Relaxed structures from a DFT study of these cases:
- trichloro(cyclopentadienyl)hafnium adsorbed on amorphous Si3N4 with 4.3 NH2 and 4.3 NH per nm²
- the reaction N-H* + HfCpCl3 → N-Hf(C5H5)Cl2* + HCl (HfCpCl3 = trichloro(cyclopentadienyl)hafnium) on amorphous Si3N4 with 4.3 NH2 and 4.3 NH per nm²
- the reaction N-H* + HfCpCl3 → N-HfCl3* + CpH (HfCpCl3 = trichloro(cyclopentadienyl)hafnium) on amorphous Si3N4 with 4.3 NH2 and 4.3 NH per nm²

They can include metastable forms and reference structures, such as a clean host or a free molecule. Learned potentials proposed many of the starting structures, and made any amorphous part.

A slab (C5Cl3H33HfN46Si31), relaxed in r2SCAN+rVV10 with the first 39 atoms held:
119
Lattice="10.7284 0 0 0.5929 10.8538 0 0 0 30" pbc="T T F"
H 2.188 4.547 6
H 5.754 2.33 6.18
H 10.494 4.26 6.169
H 3.997 7.335 6.398
H 6.981 8.052 6.418
H 3.483 2.948 6.589
H 6.258 10.457 6.727
H 5.228 4.858 6.786
Si 1.007 4.578 6.898
H 1.956 8.568 7.009
H 10.335 1.802 7.178
N 3.734 6.919 7.282
Si 5.192 1.868 7.478
N 3.711 2.662 7.536
N 8.811 6.255 7.483
H 2.967 10.382 7.474
N 5.474 0.144 7.553
H 8.732 0.884 7.606
H 11.187 8.916 7.608
N 0.959 6.191 7.706
Si 7.428 7.49 7.714
N 8.138 0.096 7.828
Si 4.791 5.75 7.882
Si 2.231 7.385 7.867
N 10.335 8.554 8.019
N 1.193 3.546 8.276
Si 10.277 6.88 8.401
N 3.258 10.443 8.433
Si 10.619 2.415 8.501
N 6.178 6.616 8.522
Si 6.696 0.455 8.708
N 6.376 2.136 8.84
Si 2.89 3.427 8.774
Si 9.291 9.658 8.783
Si 8.696 4.95 8.914
N 7.897 8.588 8.904
N 9.094 3.269 8.985
N 3.942 4.813 9.137
N 2.371 7.853 9.543
Si 2.246 0.792 9.615
N 0.526 1.141 9.575
Si 3.474 9.263 9.64
Si 7.492 3.033 9.85
N 9.798 5.958 9.788
N 7.277 4.752 9.901
N 3.079 2.25 9.981
N 4.974 8.645 9.988
Si 6.623 8.935 10.007
Si 6.409 6.206 10.219
N 7.102 10.536 10.335
N 9.654 10.5 10.318
Si 3.929 5.079 10.822
N 3.37 10.556 10.824
Si 10.511 0.284 10.924
Si 2.002 7.068 11.092
N 6.936 7.648 11.149
N 5 6.276 11.227
N 2.314 5.346 11.284
N 7.774 2.469 11.474
Si 10.048 5.757 11.454
Si 8.419 10.297 11.497
Si 3.648 2.437 11.603
N 4.646 3.77 11.589
Si 4.794 7.95 11.631
N 0.4 7.072 11.692
N 0.924 9.712 11.713
N 10.525 4.13 11.861
N 3.075 8.012 12.123
N 4.707 1.241 12.226
N 10.453 1.376 12.287
Si 9.416 2.792 12.297
N 8.951 8.819 12.338
Si 4.309 10.703 12.297
Si 1.465 4.271 12.394
Si 10.614 8.538 12.392
Si 6.418 1.736 12.534
N 2.217 2.694 12.541
H 5.086 3.99 12.479
N 8.753 6.053 12.536
Si 7.873 7.492 12.584
N 5.21 9.289 12.69
Si 2.158 9.33 12.849
N 7.236 0.267 12.86
H 6.164 9.582 12.886
H 8.491 5.273 13.132
Si 1.248 1.438 13.245
N 2.871 10.826 13.349
H 7.644 0.042 13.76
N 6.183 2.807 13.838
N 8.979 3.224 13.923
N 1.509 5.1 13.92
N 0.917 8.51 13.9
N 6.945 7.403 14.007
H 1.21 7.529 14.003
H 2.399 5.547 14.121
H 6.914 3.41 14.183
H 6.176 7.998 14.272
H 9.82 3.493 14.427
H 8.579 2.461 14.462
H 5.446 2.627 14.501
H 1.27 4.503 14.704
N 0.847 2.02 14.814
H 7.248 6.805 14.758
H 9.998 6.371 15.095
H 0.121 1.5 15.298
H 1.653 2.043 15.43
Cl 9.878 10.61 15.365
Cl 3.125 8.181 15.854
C 10.178 6.832 16.057
Hf 0.811 8.939 16.121
H 8.478 8.251 16.283
H 1.384 5.916 16.681
C 9.377 7.814 16.687
C 0.566 6.585 16.892
Cl 1.605 10.617 17.62
C 10.001 8.179 17.901
C 0.46 7.419 18.028
H 9.659 8.94 18.586
H 1.181 7.496 18.827

A slab (C5Cl3H33HfN46Si31), relaxed in r2SCAN+rVV10 with the first 39 atoms held:
119
Lattice="10.7284 0 0 0.5929 10.8538 0 0 0 30" pbc="T T F"
H 2.188 4.547 6
H 5.754 2.33 6.18
H 10.494 4.26 6.169
H 3.997 7.335 6.398
H 6.981 8.052 6.418
H 3.483 2.948 6.589
H 6.258 10.457 6.727
H 5.228 4.858 6.786
Si 1.007 4.578 6.898
H 1.956 8.568 7.009
H 10.335 1.802 7.178
N 3.734 6.919 7.282
Si 5.192 1.868 7.478
N 3.711 2.662 7.536
N 8.811 6.255 7.483
H 2.967 10.382 7.474
N 5.474 0.144 7.553
H 8.732 0.884 7.606
H 11.187 8.916 7.608
N 0.959 6.191 7.706
Si 7.428 7.49 7.714
N 8.138 0.096 7.828
Si 4.791 5.75 7.882
Si 2.231 7.385 7.867
N 10.335 8.554 8.019
N 1.193 3.546 8.276
Si 10.277 6.88 8.401
N 3.258 10.443 8.433
Si 10.619 2.415 8.501
N 6.178 6.616 8.522
Si 6.696 0.455 8.708
N 6.376 2.136 8.84
Si 2.89 3.427 8.774
Si 9.291 9.658 8.783
Si 8.696 4.95 8.914
N 7.897 8.588 8.904
N 9.094 3.269 8.985
N 3.942 4.813 9.137
N 2.371 7.853 9.543
Si 2.246 0.793 9.615
N 0.527 1.135 9.569
Si 3.481 9.264 9.637
Si 7.494 3.033 9.841
N 9.805 5.947 9.785
N 7.271 4.744 9.882
N 3.08 2.25 9.981
N 4.983 8.658 10.043
Si 6.649 8.915 10.044
Si 6.432 6.205 10.221
N 7.105 10.53 10.349
N 9.65 10.495 10.327
Si 3.929 5.093 10.822
N 3.381 10.555 10.821
Si 10.509 0.282 10.921
Si 1.957 7.054 11.082
N 7.044 7.595 11.104
N 5.014 6.286 11.244
N 2.302 5.343 11.269
N 7.777 2.479 11.463
Si 10.018 5.744 11.454
Si 8.417 10.324 11.524
Si 3.655 2.444 11.602
N 4.64 3.785 11.587
Si 4.707 7.94 11.634
N 11.09 7.073 11.7
N 0.923 9.711 11.712
N 10.521 4.128 11.877
N 3.023 7.973 12.127
N 4.727 1.254 12.22
N 10.471 1.375 12.28
Si 9.415 2.782 12.303
Si 4.349 10.705 12.272
Si 1.464 4.268 12.39
Si 10.603 8.55 12.408
N 8.941 8.857 12.4
Si 6.439 1.767 12.542
N 2.225 2.696 12.543
H 5.101 3.989 12.471
N 8.693 6.009 12.5
Si 7.893 7.502 12.586
N 5.225 9.263 12.665
Si 2.162 9.335 12.836
N 7.354 0.375 12.882
Si 1.263 1.431 13.237
H 8.626 5.351 13.27
N 2.904 10.82 13.338
H 5.157 9.067 13.66
N 6.168 2.871 13.821
H 8.085 10.802 13.787
N 8.987 3.173 13.941
N 1.526 5.101 13.914
N 0.929 8.518 13.904
H 1.222 7.535 13.992
H 2.419 5.549 14.099
N 7.132 7.504 14.113
H 6.94 3.398 14.205
H 9.831 3.428 14.446
H 8.607 2.38 14.45
H 5.441 2.666 14.488
H 6.594 6.721 14.452
H 6.878 8.358 14.581
H 1.301 4.505 14.704
N 0.85 1.983 14.813
H 10.165 6.296 15.231
H 0.103 1.467 15.269
H 1.641 1.97 15.447
Cl 9.884 10.534 15.478
Cl 3.28 8.247 15.704
Hf 0.925 8.946 16.117
C 10.398 6.776 16.171
H 8.645 8.092 16.499
H 1.687 5.964 16.666
C 9.596 7.723 16.845
C 0.854 6.596 16.925
Cl 1.795 10.643 17.552
C 10.285 8.138 18.008
C 0.786 7.438 18.058
H 9.955 8.89 18.708
H 1.557 7.563 18.803

A slab (C5Cl3H33HfN46Si31), relaxed in r2SCAN+rVV10 with the first 39 atoms held:
119
Lattice="10.7284 0 0 0.5929 10.8538 0 0 0 30" pbc="T T F"
H 2.188 4.547 6
H 5.754 2.33 6.18
H 10.494 4.26 6.169
H 3.997 7.335 6.398
H 6.981 8.052 6.418
H 3.483 2.948 6.589
H 6.258 10.457 6.727
H 5.228 4.858 6.786
Si 1.007 4.578 6.898
H 1.956 8.568 7.009
H 10.335 1.802 7.178
N 3.734 6.919 7.282
Si 5.192 1.868 7.478
N 3.711 2.662 7.536
N 8.811 6.255 7.483
H 2.967 10.382 7.474
N 5.474 0.144 7.553
H 8.732 0.884 7.606
H 11.187 8.916 7.608
N 0.959 6.191 7.706
Si 7.428 7.49 7.714
N 8.138 0.096 7.828
Si 4.791 5.75 7.882
Si 2.231 7.385 7.867
N 10.335 8.554 8.019
N 1.193 3.546 8.276
Si 10.277 6.88 8.401
N 3.258 10.443 8.433
Si 10.619 2.415 8.501
N 6.178 6.616 8.522
Si 6.696 0.455 8.708
N 6.376 2.136 8.84
Si 2.89 3.427 8.774
Si 9.291 9.658 8.783
Si 8.696 4.95 8.914
N 7.897 8.588 8.904
N 9.094 3.269 8.985
N 3.942 4.813 9.137
N 2.371 7.853 9.543
Si 2.26 0.794 9.616
N 0.537 1.136 9.561
Si 3.484 9.26 9.629
Si 7.495 3.031 9.838
N 9.803 5.961 9.787
N 7.274 4.743 9.89
N 3.075 2.26 9.998
N 4.978 8.623 9.993
Si 6.635 8.92 10.032
Si 6.421 6.2 10.216
N 7.099 10.53 10.345
N 9.642 10.518 10.314
Si 3.917 5.095 10.824
N 3.422 10.557 10.809
Si 10.52 0.269 10.895
Si 1.966 7.068 11.1
N 7.02 7.6 11.107
N 5.012 6.28 11.247
N 2.291 5.347 11.265
Si 10.044 5.739 11.447
N 7.786 2.465 11.457
Si 8.422 10.334 11.51
Si 3.65 2.448 11.624
N 4.629 3.792 11.6
Si 4.714 7.942 11.616
N 0.96 9.681 11.606
N 10.533 4.111 11.828
N 11.112 7.053 11.764
N 3.04 7.998 12.135
N 4.74 1.268 12.24
N 10.473 1.353 12.269
Si 9.432 2.776 12.273
Si 4.373 10.712 12.263
Si 1.469 4.263 12.399
Si 10.638 8.575 12.423
N 8.96 8.86 12.375
Si 6.449 1.779 12.542
H 5.071 4.014 12.488
N 8.721 6.012 12.498
Si 7.926 7.501 12.539
N 2.22 2.694 12.583
N 5.23 9.276 12.613
Si 2.145 9.368 12.824
N 7.371 0.382 12.889
Si 1.261 1.402 13.226
H 8.589 5.32 13.227
H 5.948 9.19 13.322
N 2.936 10.834 13.315
N 6.193 2.879 13.824
H 7.915 10.716 13.753
N 9.007 3.207 13.907
N 0.866 8.816 13.875
N 1.609 4.983 13.954
N 7.036 7.626 14.02
H 1.282 5.93 14.075
H 6.939 3.455 14.182
H 6.425 6.857 14.266
H 8.574 2.449 14.424
H 9.858 3.445 14.41
H 5.441 2.714 14.475
H 0.979 8.139 14.616
N 0.765 1.836 14.824
H 1.403 4.408 14.758
H 7.565 7.921 14.829
H 4.457 8.818 14.911
H 10.711 1.308 15.188
H 1.517 1.833 15.504
H 2.474 10.317 15.864
C 4.168 8.893 15.952
Cl 7.324 10.352 16.282
Cl 3.876 1.863 16.459
C 3.119 9.692 16.464
H 5.645 7.579 16.983
C 4.796 8.243 17.045
Hf 5.231 10.663 17.304
C 3.108 9.547 17.873
C 4.14 8.643 18.231
H 2.445 10.052 18.56
H 4.4 8.347 19.235
Cl 5.181 0.315 19.518

A slab (C5Cl3H33HfN46Si31), relaxed in r2SCAN+rVV10 with the first 39 atoms held:
119
Lattice="10.7284 0 0 0.5929 10.8538 0 0 0 30" pbc="T T F"
H 2.188 4.547 6
H 5.754 2.33 6.18
H 10.494 4.26 6.169
H 3.997 7.335 6.398
H 6.981 8.052 6.418
H 3.483 2.948 6.589
H 6.258 10.457 6.727
H 5.228 4.858 6.786
Si 1.007 4.578 6.898
H 1.956 8.568 7.009
H 10.335 1.802 7.178
N 3.734 6.919 7.282
Si 5.192 1.868 7.478
N 3.711 2.662 7.536
N 8.811 6.255 7.483
H 2.967 10.382 7.474
N 5.474 0.144 7.553
H 8.732 0.884 7.606
H 11.187 8.916 7.608
N 0.959 6.191 7.706
Si 7.428 7.49 7.714
N 8.138 0.096 7.828
Si 4.791 5.75 7.882
Si 2.231 7.385 7.867
N 10.335 8.554 8.019
N 1.193 3.546 8.276
Si 10.277 6.88 8.401
N 3.258 10.443 8.433
Si 10.619 2.415 8.501
N 6.178 6.616 8.522
Si 6.696 0.455 8.708
N 6.376 2.136 8.84
Si 2.89 3.427 8.774
Si 9.291 9.658 8.783
Si 8.696 4.95 8.914
N 7.897 8.588 8.904
N 9.094 3.269 8.985
N 3.942 4.813 9.137
N 2.371 7.853 9.543
Si 2.25 0.791 9.618
N 0.529 1.135 9.572
Si 3.486 9.262 9.633
Si 7.494 3.033 9.841
N 9.805 5.948 9.784
N 7.272 4.744 9.884
N 3.08 2.251 9.983
N 4.982 8.639 10.018
Si 6.644 8.917 10.045
Si 6.432 6.205 10.219
N 7.105 10.533 10.346
N 9.651 10.492 10.329
Si 3.931 5.095 10.821
N 3.392 10.552 10.82
Si 10.509 0.282 10.922
Si 1.961 7.058 11.081
N 7.046 7.594 11.104
N 5.018 6.285 11.246
N 2.304 5.346 11.271
N 7.777 2.482 11.464
Si 10.024 5.746 11.452
Si 8.415 10.323 11.523
Si 3.653 2.447 11.605
N 4.64 3.787 11.588
Si 4.709 7.941 11.626
N 11.094 7.076 11.697
N 0.929 9.714 11.716
N 10.522 4.129 11.871
N 3.027 7.977 12.125
N 4.725 1.263 12.23
N 10.467 1.377 12.281
Si 9.415 2.785 12.299
Si 4.354 10.709 12.277
Si 1.462 4.271 12.388
Si 10.611 8.552 12.408
N 8.95 8.859 12.403
Si 6.437 1.769 12.542
N 2.223 2.7 12.546
H 5.098 3.993 12.473
N 8.704 6.015 12.507
Si 7.902 7.506 12.577
N 5.242 9.278 12.607
Si 2.17 9.337 12.841
N 7.336 0.366 12.88
Si 1.261 1.433 13.236
H 8.613 5.339 13.257
N 2.904 10.826 13.338
H 5.537 9.096 13.558
N 6.174 2.871 13.825
H 8.127 10.834 13.791
N 8.988 3.187 13.937
N 1.511 5.105 13.914
N 0.932 8.517 13.909
H 1.226 7.534 13.994
H 2.41 5.536 14.112
N 7.061 7.59 14.067
H 6.942 3.407 14.203
H 8.599 2.399 14.45
H 9.838 3.429 14.44
H 5.449 2.666 14.494
H 6.644 6.786 14.508
H 1.268 4.506 14.697
H 7.328 8.291 14.741
N 0.839 1.984 14.812
H 0.101 1.459 15.271
H 10.028 6.361 15.265
H 1.631 1.99 15.446
Cl 9.86 10.51 15.476
Cl 3.262 8.244 15.736
Hf 0.923 8.935 16.128
C 10.331 6.806 16.203
H 1.618 5.919 16.55
H 8.643 8.171 16.701
C 0.822 6.566 16.88
C 9.603 7.756 16.957
Cl 1.762 10.655 17.554
C 0.852 7.374 18.038
C 10.373 8.111 18.087
H 1.672 7.452 18.736
H 10.11 8.848 18.829

A slab (C5Cl3H33HfN46Si31), relaxed in r2SCAN+rVV10 with the first 39 atoms held:
119
Lattice="10.7284 0 0 0.5929 10.8538 0 0 0 30" pbc="T T F"
H 2.188 4.547 6
H 5.754 2.33 6.18
H 10.494 4.26 6.169
H 3.997 7.335 6.398
H 6.981 8.052 6.418
H 3.483 2.948 6.589
H 6.258 10.457 6.727
H 5.228 4.858 6.786
Si 1.007 4.578 6.898
H 1.956 8.568 7.009
H 10.335 1.802 7.178
N 3.734 6.919 7.282
Si 5.192 1.868 7.478
N 3.711 2.662 7.536
N 8.811 6.255 7.483
H 2.967 10.382 7.474
N 5.474 0.144 7.553
H 8.732 0.884 7.606
H 11.187 8.916 7.608
N 0.959 6.191 7.706
Si 7.428 7.49 7.714
N 8.138 0.096 7.828
Si 4.791 5.75 7.882
Si 2.231 7.385 7.867
N 10.335 8.554 8.019
N 1.193 3.546 8.276
Si 10.277 6.88 8.401
N 3.258 10.443 8.433
Si 10.619 2.415 8.501
N 6.178 6.616 8.522
Si 6.696 0.455 8.708
N 6.376 2.136 8.84
Si 2.89 3.427 8.774
Si 9.291 9.658 8.783
Si 8.696 4.95 8.914
N 7.897 8.588 8.904
N 9.094 3.269 8.985
N 3.942 4.813 9.137
N 2.371 7.853 9.543
Si 2.264 0.795 9.616
N 0.543 1.139 9.558
Si 3.486 9.26 9.629
Si 7.495 3.029 9.838
N 9.801 5.963 9.787
N 7.274 4.741 9.893
N 3.077 2.262 9.999
N 4.98 8.625 9.997
Si 6.638 8.919 10.039
Si 6.424 6.201 10.218
N 7.102 10.532 10.343
N 9.645 10.532 10.308
Si 3.921 5.095 10.824
N 3.431 10.559 10.807
Si 10.527 0.27 10.892
Si 1.965 7.068 11.101
N 7.029 7.595 11.106
N 5.012 6.282 11.25
N 2.298 5.345 11.28
Si 10.035 5.743 11.449
N 7.784 2.457 11.458
Si 8.429 10.343 11.504
Si 3.655 2.447 11.623
N 4.638 3.789 11.593
Si 4.708 7.945 11.614
N 0.969 9.679 11.591
N 10.524 4.111 11.824
N 11.112 7.05 11.762
N 3.035 7.998 12.135
N 4.743 1.266 12.239
N 10.483 1.353 12.266
Si 9.433 2.77 12.275
N 8.971 8.867 12.349
Si 4.38 10.705 12.264
Si 1.458 4.258 12.393
Si 10.643 8.579 12.413
Si 6.45 1.769 12.539
H 5.122 4.003 12.459
N 8.723 6.026 12.511
Si 7.93 7.521 12.542
N 2.228 2.701 12.587
N 5.255 9.274 12.597
Si 2.143 9.379 12.826
N 7.385 0.385 12.898
Si 1.27 1.403 13.231
H 8.584 5.336 13.241
N 2.944 10.836 13.312
H 5.811 9.127 13.434
H 7.849 10.659 13.716
N 6.181 2.87 13.827
N 8.998 3.186 13.909
N 0.862 8.826 13.863
N 1.544 4.957 13.976
N 7.092 7.708 14.046
H 1.069 5.843 14.098
H 6.936 3.425 14.203
H 6.443 6.981 14.323
H 8.584 2.404 14.406
H 9.847 3.414 14.421
H 5.437 2.674 14.48
H 4.376 4.87 14.467
H 3.228 7.249 14.473
H 1.257 4.321 14.713
H 0.934 8.204 14.656
N 0.772 1.845 14.822
H 7.706 7.9 14.827
H 10.77 1.256 15.204
C 4.595 5.658 15.171
C 3.965 6.923 15.19
H 1.532 1.877 15.491
C 5.485 5.595 16.275
C 4.459 7.643 16.306
H 6.09 4.746 16.557
H 4.154 8.636 16.604
Cl 1.056 6.647 16.86
Cl 3.016 3.376 17.05
C 5.404 6.824 16.972
Hf 3.191 5.715 17.189
H 5.934 7.076 17.877
Cl 3.512 6.06 19.472

A slab (C5Cl3H33HfN46Si31), relaxed in r2SCAN+rVV10 with the first 39 atoms held:
119
Lattice="10.7284 0 0 0.5929 10.8538 0 0 0 30" pbc="T T F"
H 2.188 4.547 6
H 5.754 2.33 6.18
H 10.494 4.26 6.169
H 3.997 7.335 6.398
H 6.981 8.052 6.418
H 3.483 2.948 6.589
H 6.258 10.457 6.727
H 5.228 4.858 6.786
Si 1.007 4.578 6.898
H 1.956 8.568 7.009
H 10.335 1.802 7.178
N 3.734 6.919 7.282
Si 5.192 1.868 7.478
N 3.711 2.662 7.536
N 8.811 6.255 7.483
H 2.967 10.382 7.474
N 5.474 0.144 7.553
H 8.732 0.884 7.606
H 11.187 8.916 7.608
N 0.959 6.191 7.706
Si 7.428 7.49 7.714
N 8.138 0.096 7.828
Si 4.791 5.75 7.882
Si 2.231 7.385 7.867
N 10.335 8.554 8.019
N 1.193 3.546 8.276
Si 10.277 6.88 8.401
N 3.258 10.443 8.433
Si 10.619 2.415 8.501
N 6.178 6.616 8.522
Si 6.696 0.455 8.708
N 6.376 2.136 8.84
Si 2.89 3.427 8.774
Si 9.291 9.658 8.783
Si 8.696 4.95 8.914
N 7.897 8.588 8.904
N 9.094 3.269 8.985
N 3.942 4.813 9.137
N 2.371 7.853 9.543
Si 2.262 0.794 9.617
N 0.54 1.14 9.564
Si 3.486 9.261 9.631
Si 7.496 3.029 9.838
N 9.803 5.954 9.784
N 7.273 4.74 9.889
N 3.078 2.259 9.994
N 4.98 8.626 9.997
Si 6.639 8.919 10.04
Si 6.427 6.2 10.217
N 7.102 10.532 10.344
N 9.644 10.524 10.314
Si 3.922 5.095 10.824
N 3.423 10.559 10.813
Si 10.521 0.274 10.897
Si 1.961 7.069 11.093
N 7.034 7.594 11.102
N 5.015 6.282 11.248
N 2.299 5.349 11.281
Si 10.04 5.746 11.449
N 7.787 2.461 11.459
Si 8.424 10.344 11.511
Si 3.654 2.445 11.618
N 4.631 3.789 11.597
Si 4.705 7.942 11.613
N 0.962 9.697 11.624
N 11.103 7.069 11.725
N 10.529 4.114 11.836
N 3.033 7.99 12.131
N 4.738 1.267 12.244
N 10.472 1.358 12.272
Si 9.43 2.78 12.278
Si 4.377 10.703 12.271
Si 1.46 4.265 12.396
Si 10.639 8.575 12.414
N 8.963 8.871 12.37
Si 6.447 1.777 12.542
H 5.094 4.004 12.476
N 8.718 6.021 12.499
Si 7.927 7.515 12.543
N 2.22 2.69 12.571
N 5.257 9.273 12.588
Si 2.144 9.353 12.836
N 7.383 0.393 12.902
Si 1.265 1.398 13.215
H 8.623 5.357 13.258
N 2.935 10.822 13.33
H 5.795 9.126 13.436
H 7.823 10.667 13.716
N 6.187 2.896 13.813
N 9.005 3.207 13.912
N 1.481 5.04 13.943
N 0.871 8.761 13.879
H 2.133 5.806 14.043
N 7.075 7.661 14.048
H 6.947 3.453 14.174
H 6.449 6.909 14.311
H 8.603 2.44 14.44
H 9.836 3.509 14.411
H 5.451 2.712 14.476
H 1.011 7.955 14.477
H 1.537 4.425 14.743
N 0.787 1.86 14.818
H 7.675 7.873 14.836
H 10.71 1.37 15.185
Cl 3.912 7.349 15.375
H 1.541 1.785 15.488
Cl 5.756 10.719 15.767
H 1.729 10.132 15.965
Hf 4.5 9.063 16.858
C 2.216 10 16.924
H 2.729 1.06 17.24
H 1.642 7.918 17.454
C 2.464 0.074 17.586
C 2.18 8.819 17.706
Cl 6.116 8.035 18.204
C 3.009 9.008 18.834
C 3.556 10.314 18.76
H 4.252 10.75 19.46
H 3.219 8.279 19.601

A slab (H28N46Si31), relaxed in r2SCAN+rVV10 with the first 39 atoms held:
105
Lattice="10.7284 0 0 0.5929 10.8538 0 0 0 30" pbc="T T F"
H 2.188 4.547 6
H 5.754 2.33 6.18
H 10.494 4.26 6.169
H 3.997 7.335 6.398
H 6.981 8.052 6.418
H 3.483 2.948 6.589
H 6.258 10.457 6.727
H 5.228 4.858 6.786
Si 1.007 4.578 6.898
H 1.956 8.568 7.009
H 10.335 1.802 7.178
N 3.734 6.919 7.282
Si 5.192 1.868 7.478
N 3.711 2.662 7.536
N 8.811 6.255 7.483
H 2.967 10.382 7.474
N 5.474 0.144 7.553
H 8.732 0.884 7.606
H 11.187 8.916 7.608
N 0.959 6.191 7.706
Si 7.428 7.49 7.714
N 8.138 0.096 7.828
Si 4.791 5.75 7.882
Si 2.231 7.385 7.867
N 10.335 8.554 8.019
N 1.193 3.546 8.276
Si 10.277 6.88 8.401
N 3.258 10.443 8.433
Si 10.619 2.415 8.501
N 6.178 6.616 8.522
Si 6.696 0.455 8.708
N 6.376 2.136 8.84
Si 2.89 3.427 8.774
Si 9.291 9.658 8.783
Si 8.696 4.95 8.914
N 7.897 8.588 8.904
N 9.094 3.269 8.985
N 3.942 4.813 9.137
N 2.371 7.853 9.543
Si 2.254 0.795 9.613
N 0.534 1.144 9.569
Si 3.473 9.263 9.639
Si 7.493 3.032 9.843
N 9.797 5.963 9.787
N 7.275 4.749 9.897
N 3.076 2.261 9.993
N 4.974 8.64 9.991
Si 6.623 8.931 10.008
Si 6.407 6.203 10.219
N 7.101 10.533 10.34
N 9.648 10.519 10.303
Si 3.919 5.082 10.822
N 3.397 10.564 10.811
Si 10.521 0.267 10.902
Si 1.998 7.078 11.108
N 6.938 7.642 11.147
N 4.997 6.273 11.229
N 2.307 5.347 11.29
Si 10.057 5.752 11.45
N 7.772 2.461 11.465
Si 8.432 10.295 11.488
Si 3.64 2.435 11.62
N 4.634 3.775 11.606
Si 4.783 7.947 11.632
N 0.958 9.685 11.624
N 0.407 7.056 11.729
N 10.533 4.11 11.816
N 3.077 8.016 12.146
N 4.718 1.244 12.23
N 10.446 1.353 12.28
Si 9.424 2.789 12.272
N 8.964 8.822 12.316
Si 4.323 10.699 12.281
Si 1.459 4.263 12.398
Si 10.64 8.553 12.407
Si 6.426 1.74 12.527
H 5.054 4.039 12.488
N 8.751 6.039 12.513
N 2.206 2.683 12.573
Si 7.897 7.489 12.562
N 5.222 9.285 12.695
H 6.186 9.577 12.832
N 7.268 0.281 12.858
Si 2.129 9.351 12.857
H 8.526 5.279 13.148
Si 1.242 1.397 13.232
N 2.905 10.83 13.331
H 8.176 10.852 13.773
N 6.224 2.746 13.894
N 8.992 3.277 13.882
N 1.482 5.017 13.949
N 0.846 8.767 13.874
H 2.032 5.859 14.044
N 6.976 7.407 14.001
H 6.809 3.543 14.088
H 6.243 8.055 14.241
H 5.334 2.763 14.365
H 9.815 3.578 14.394
H 8.49 2.609 14.453
H 0.944 8.034 14.562
N 0.764 1.846 14.832
H 1.577 4.418 14.756
H 7.427 7.028 14.819
H 10.661 1.371 15.161
H 1.497 1.685 15.513

A slab (C5Cl2H32HfN46Si31), relaxed in r2SCAN+rVV10 with the first 39 atoms held:
117
Lattice="10.7284 0 0 0.5929 10.8538 0 0 0 30" pbc="T T F"
H 2.188 4.547 6
H 5.754 2.33 6.18
H 10.494 4.26 6.169
H 3.997 7.335 6.398
H 6.981 8.052 6.418
H 3.483 2.948 6.589
H 6.258 10.457 6.727
H 5.228 4.858 6.786
Si 1.007 4.578 6.898
H 1.956 8.568 7.009
H 10.335 1.802 7.178
N 3.734 6.919 7.282
Si 5.192 1.868 7.478
N 3.711 2.662 7.536
N 8.811 6.255 7.483
H 2.967 10.382 7.474
N 5.474 0.144 7.553
H 8.732 0.884 7.606
H 11.187 8.916 7.608
N 0.959 6.191 7.706
Si 7.428 7.49 7.714
N 8.138 0.096 7.828
Si 4.791 5.75 7.882
Si 2.231 7.385 7.867
N 10.335 8.554 8.019
N 1.193 3.546 8.276
Si 10.277 6.88 8.401
N 3.258 10.443 8.433
Si 10.619 2.415 8.501
N 6.178 6.616 8.522
Si 6.696 0.455 8.708
N 6.376 2.136 8.84
Si 2.89 3.427 8.774
Si 9.291 9.658 8.783
Si 8.696 4.95 8.914
N 7.897 8.588 8.904
N 9.094 3.269 8.985
N 3.942 4.813 9.137
N 2.371 7.853 9.543
Si 2.264 0.795 9.619
N 0.54 1.134 9.559
Si 3.487 9.26 9.632
Si 7.5 3.029 9.838
N 9.793 5.974 9.777
N 7.276 4.741 9.894
N 3.062 2.273 10.018
N 4.981 8.629 10.003
Si 6.639 8.915 10.04
Si 6.424 6.201 10.215
N 7.107 10.527 10.342
N 9.648 10.513 10.316
Si 3.93 5.09 10.828
N 3.428 10.561 10.811
Si 10.529 0.261 10.894
Si 1.974 7.065 11.105
N 7.035 7.588 11.103
N 5.012 6.287 11.239
N 2.311 5.343 11.298
Si 10.037 5.744 11.425
N 7.808 2.456 11.453
Si 8.427 10.312 11.51
Si 3.69 2.453 11.627
N 4.672 3.796 11.607
Si 4.707 7.944 11.621
N 0.958 9.68 11.62
N 10.526 4.094 11.717
N 0.389 7.042 11.752
N 3.038 7.999 12.134
N 4.76 1.261 12.228
Si 9.445 2.783 12.248
N 10.517 1.372 12.263
Si 4.389 10.707 12.267
Si 1.417 4.26 12.364
Si 10.642 8.559 12.425
N 8.966 8.84 12.374
Si 6.48 1.765 12.549
H 4.991 4.077 12.531
N 8.749 6.019 12.513
N 2.274 2.737 12.642
Si 7.916 7.494 12.552
N 5.258 9.276 12.596
Si 2.145 9.357 12.834
N 7.393 0.363 12.882
Si 1.302 1.393 13.196
H 8.553 5.277 13.175
N 2.93 10.834 13.308
H 5.77 9.123 13.459
H 7.943 10.704 13.749
N 6.332 2.791 13.892
N 9.1 3.285 13.861
H 6.755 3.703 13.921
N 0.874 8.781 13.878
N 1.245 4.76 13.994
N 7.015 7.601 14.024
H 0.721 5.611 14.153
H 6.315 6.894 14.227
H 9.841 3.796 14.322
H 5.493 2.748 14.457
H 8.45 2.814 14.473
H 1.026 8.05 14.56
N 0.924 1.854 14.877
Cl 4.289 5.104 14.887
H 7.561 7.769 14.858
H 10.655 2.021 14.988
Hf 2.293 3.732 15.424
H 1.198 1.094 15.494
Cl 3.813 1.813 15.784
H 10.214 4.848 16.417
H 1.559 6.559 16.547
C 0.449 4.651 16.864
C 1.531 5.554 16.941
C 0.853 3.437 17.468
H 0.253 2.545 17.566
C 2.601 4.901 17.599
H 3.579 5.317 17.777
C 2.181 3.596 17.928
H 2.784 2.837 18.399
